Relaxed structures: P63/mmc Ta2GaC(0001) on P-3m1 Hf2N2S(0001)

4 cells of Ta2GaC(0001) on 3 of Hf2N2S(0001), with [2-1-10] along [1-100]; the film is strained by −0.1% and −0.1% in the plane and +0.2% along its normal. The learned potential PET-MAD placed the film on the substrate, for up to three pairs of terminations. DFT then relaxed up to 6 Å on each side of the interface, with the rest of the substrate held and the rest of the film rigid, and the same atoms of each slab alone.

The interface (8 C, 8 Ga, 24 Hf, 24 N, 12 S and 16 Ta atoms), relaxed in r2SCAN+rVV10:
92
Lattice="0 6.1848 0 -5.3562 -3.0924 0 0 0 50.4" pbc="T T F"
N -1.786 -1.029 6.521
N -3.571 2.063 6.521
N -0.001 2.063 6.521
Hf -3.571 -2.061 7.054
Hf -1.786 1.032 7.054
Hf -0.001 4.124 7.054
S -5.355 -3.09 8.949
S -3.57 0.003 8.949
S -1.784 3.095 8.949
Hf -1.787 -1.031 10.833
Hf -3.572 2.062 10.833
Hf -0.001 2.062 10.833
N -3.571 -2.062 11.283
N -1.785 1.031 11.283
N 0 4.123 11.283
N -1.785 -1.031 13.003
N -3.571 2.062 13.003
N 0 2.062 13.003
Hf -3.571 -2.062 13.448
Hf -1.785 1.031 13.448
Hf 0 4.123 13.448
S -3.571 0 15.34
S 0 0 15.34
S -1.785 3.092 15.34
Hf -1.785 -1.031 17.232
Hf -3.571 2.062 17.232
Hf 0 2.062 17.232
N -3.571 -2.062 17.677
N -1.785 1.031 17.677
N 0 4.123 17.677
N -1.785 -1.031 19.397
N -3.571 2.062 19.397
N 0 2.062 19.397
Hf -3.571 -2.062 19.842
Hf -1.785 1.031 19.842
Hf 0 4.123 19.842
S -3.571 0 21.734
S 0 0 21.734
S -1.785 3.092 21.734
Hf -1.785 -1.031 23.626
Hf -3.571 2.062 23.626
Hf 0 2.062 23.626
N -3.571 -2.062 24.071
N -1.785 1.031 24.071
N 0 4.123 24.071
N -5.351 -1.035 25.809
N -1.789 -1.033 25.81
N -3.573 2.067 25.809
Hf -3.57 -2.061 26.201
Hf -1.786 1.032 26.204
Hf 0 4.122 26.204
S -0.047 -0.022 28.178
S -3.569 0.052 28.176
S -1.743 3.059 28.178
Hf -5.327 -1.06 29.925
Hf -3.567 2.103 29.923
Hf -1.81 5.134 29.919
N -3.566 -2.056 30.338
N -5.356 1.022 30.836
N -1.795 1.026 30.947
Ta -3.579 -2.063 32.441
Ta -0.873 -0.497 32.475
Ta -3.572 1.013 32.476
Ta -0.915 2.595 32.474
C -2.654 -0.523 33.71
C -0.015 1.062 33.72
C -2.705 2.554 33.718
C -0.006 4.124 33.748
Ta -4.465 -0.516 34.948
Ta -1.793 4.114 34.949
Ta -1.795 1.029 34.997
Ta -4.481 2.572 34.951
Ga -3.576 -2.062 37.118
Ga -0.898 -0.516 37.118
Ga -3.576 1.03 37.118
Ga -0.898 2.577 37.118
Ta -4.472 -0.514 39.273
Ta -1.794 1.032 39.273
Ta -4.472 2.578 39.273
Ta -1.794 4.125 39.273
C -2.684 -0.516 40.532
C -0.006 1.03 40.532
C -2.684 2.577 40.532
C -0.006 4.123 40.532
Ta -3.576 -2.061 41.771
Ta -0.898 -0.514 41.771
Ta -3.576 1.032 41.771
Ta -0.898 2.578 41.771
Ga -4.463 -0.518 43.897
Ga -1.785 1.028 43.897
Ga -4.463 2.575 43.897
Ga -1.785 4.121 43.897

The strained slab of P63/mmc Ta2GaC(0001) alone (8 C, 8 Ga and 16 Ta atoms), relaxed in r2SCAN+rVV10:
32
Lattice="0 6.1848 0 -5.3562 -3.0924 0 0 0 25.6" pbc="T T F"
Ta -3.581 -2.067 7.148
Ta -0.903 -0.521 7.148
Ta -3.581 1.025 7.148
Ta -0.903 2.571 7.148
C -2.689 -0.523 8.321
C -0.011 1.024 8.321
C -2.689 2.57 8.321
C -0.011 4.116 8.321
Ta -4.475 -0.523 9.571
Ta -1.796 1.024 9.571
Ta -4.475 2.57 9.571
Ta -1.796 4.116 9.571
Ga -3.577 -2.063 11.735
Ga -0.899 -0.517 11.735
Ga -3.577 1.029 11.735
Ga -0.899 2.575 11.735
Ta -4.473 -0.515 13.89
Ta -1.795 1.031 13.89
Ta -4.473 2.577 13.89
Ta -1.795 4.123 13.89
C -2.686 -0.517 15.15
C -0.008 1.029 15.15
C -2.686 2.575 15.15
C -0.008 4.122 15.15
Ta -3.578 -2.062 16.388
Ta -0.899 -0.516 16.388
Ta -3.578 1.03 16.388
Ta -0.899 2.577 16.388
Ga -4.464 -0.519 18.515
Ga -1.786 1.027 18.515
Ga -4.464 2.573 18.515
Ga -1.786 4.12 18.515
